Relaxed structures from a DFT study of an O vacancy in amorphous In-Ga oxide (In:Ga = 1:1)

They can include metastable forms and reference structures, such as a clean host or a free molecule. Learned potentials proposed many of the starting structures, and made any amorphous part.

A periodic cell (Ga36In36O107), relaxed in HSE06:
179
Lattice="13.1988 0 0 0 13.1988 0 0 0 13.1988" pbc="T T T"
O 6.363 3.515 0.058
Ga 7.427 12.278 0.097
In 6.974 7.557 0.214
In 12.364 9.506 0.237
In 4.823 10.038 0.234
Ga 10.49 12.998 0.423
Ga 6.053 1.687 0.481
Ga 5.087 4.764 0.463
O 8.953 6.878 0.519
O 0.693 3.828 0.552
O 2.568 6.15 0.562
O 2.932 9.072 0.662
O 1.362 11.826 1.08
In 8.924 3.059 1.296
O 6.519 9.24 1.333
O 11.593 11.708 1.252
O 12.807 1.165 1.364
O 5.816 6.134 1.521
O 3.952 11.241 1.602
O 4.847 0.955 1.711
O 9.928 1.055 1.712
O 10.945 3.587 1.652
O 10.663 9.146 1.655
O 3.946 3.959 1.787
In 12.666 4.862 1.835
O 11.918 6.765 1.791
Ga 10.156 7.38 1.79
Ga 2.266 10.308 1.889
O 7.122 12.25 1.912
Ga 13.101 12.61 1.862
O 0.414 9.319 1.981
O 7.285 2.016 2.106
Ga 11.565 2.048 2.469
Ga 4.044 2.281 2.643
In 2.969 5.735 2.575
O 8.216 4.335 2.881
Ga 13.156 7.749 2.854
In 5.206 12.243 2.865
O 0.991 6.177 3.033
Ga 6.872 9.355 3.103
In 10.491 10.538 3.104
In 8.293 0.36 3.216
O 12.957 3.425 3.339
O 2.47 1.66 3.408
Ga 5.859 6.344 3.393
O 9.702 6.947 3.504
O 4.169 7.103 3.577
Ga 6.907 3.161 3.662
O 2.393 10.169 3.736
O 13.028 12.555 3.674
O 6.984 7.684 3.874
O 5.498 10.228 3.913
O 9.916 12.347 3.871
Ga 1.415 3.035 3.963
Ga 9.221 5.271 4.048
O 8.523 9.833 4.002
O 5.17 2.571 4.071
O 11.305 1.552 4.226
O 2.607 4.402 4.219
O 8.055 1.992 4.602
O 6.104 4.893 4.551
In 0.696 10.882 4.641
O 4.308 12.939 4.574
O 12.941 7.756 4.65
In 3.978 8.972 4.695
O 11.849 10.335 4.693
O 7.011 12.543 4.668
Ga 11.471 12.979 4.75
O 10.515 4.46 5.022
In 8.739 7.931 5.159
In 2.651 0.707 5.366
In 12.086 3.131 5.398
In 1.185 6.341 5.414
In 4.272 3.825 5.513
O 0.863 2.31 5.62
O 8.441 5.915 5.697
In 7.777 10.921 5.717
O 2.524 7.961 5.761
Ga 5.606 12.97 5.885
O 1.394 12.447 5.976
O 13.169 4.797 6.305
In 12.155 8.871 6.264
Ga 7.761 1.915 6.408
Ga 6.855 5.289 6.508
O 10.246 8.274 6.538
O 4.889 9.543 6.63
O 0.739 10.048 6.642
O 6.054 1.348 6.713
O 3.303 2.228 6.655
Ga 9.74 4.368 6.71
O 2.845 5.117 6.679
O 5.483 6.787 6.653
O 8.077 3.654 6.835
O 7.677 8.971 6.774
O 5.482 4.202 7.148
O 10.948 2.942 7.174
O 9.198 11.335 7.214
O 6.434 11.713 7.204
In 11.179 12.155 7.235
O 4.046 12.692 7.209
In 1.61 3.43 7.318
O 0.293 7.432 7.266
Ga 6.048 8.347 7.435
Ga 1.878 8.674 7.38
Ga 1.557 11.546 7.534
O 8.775 0.918 7.574
Ga 4.011 6.161 7.641
Ga 4.676 11.009 7.779
In 12.361 5.836 8.036
O 10.31 5.443 8.107
O 2.87 10.356 8.067
In 9.472 9.382 8.177
O 11.554 10.228 8.153
In 4.602 1.249 8.265
Ga 10.196 1.823 8.39
O 7.25 5.616 8.403
O 2.955 7.506 8.416
In 7.877 12.433 8.661
O 0.917 4.798 8.843
O 11.296 0.401 8.851
O 1.07 2.149 9.034
Ga 5.837 4.266 9.002
Ga 8.836 6.133 9.069
O 0.826 12.145 9.1
O 4.438 2.998 9.277
O 5.942 8.242 9.278
O 4.556 5.602 9.355
O 9.398 7.803 9.535
O 1.121 9.116 9.489
O 6.27 0.378 9.644
In 1.49 6.915 9.748
O 8.28 10.536 9.699
O 4.916 10.819 9.694
Ga 1.478 0.54 9.867
O 3.33 0.546 9.922
O 9.592 2.592 9.934
O 12.579 6.856 9.89
In 12.734 10.381 9.969
Ga 0.733 3.615 10.248
In 2.963 9.84 10.197
O 6.806 3.462 10.412
O 8.91 13.142 10.38
Ga 10.743 0.012 10.585
In 6.61 9.688 10.632
O 11.111 11.427 10.705
In 7.754 1.612 10.775
O 8.86 5.482 10.83
In 4.949 6.993 10.758
In 4.814 12.635 11.021
O 12.362 3.179 11.123
In 3.89 2.611 11.182
In 10.444 3.978 11.25
O 2.938 7.819 11.172
O 1.113 5.465 11.376
In 9.529 10.385 11.525
O 1.85 2.917 11.598
O 0.974 0.294 11.681
Ga 12.727 6.465 11.696
In 9.691 7.296 11.707
O 3.145 11.28 11.735
Ga 7.423 4.489 11.82
O 8.122 8.828 11.927
O 11.009 8.926 11.924
O 0.314 10.547 11.965
O 6.324 5.985 12.081
O 5.411 8.59 12.056
O 11.229 0.749 12.216
O 4.87 1.183 12.215
O 3.899 4.462 12.24
O 11.172 5.742 12.188
O 6.155 11.374 12.248
Ga 1.499 11.86 12.406
O 8.867 3.462 12.504
In 0.005 1.976 12.65
Ga 2.08 4.588 12.744
O 0.33 7.774 12.706
O 7.46 0.854 12.763
Ga 2.157 7.735 12.921
O 9.18 11.771 13.07
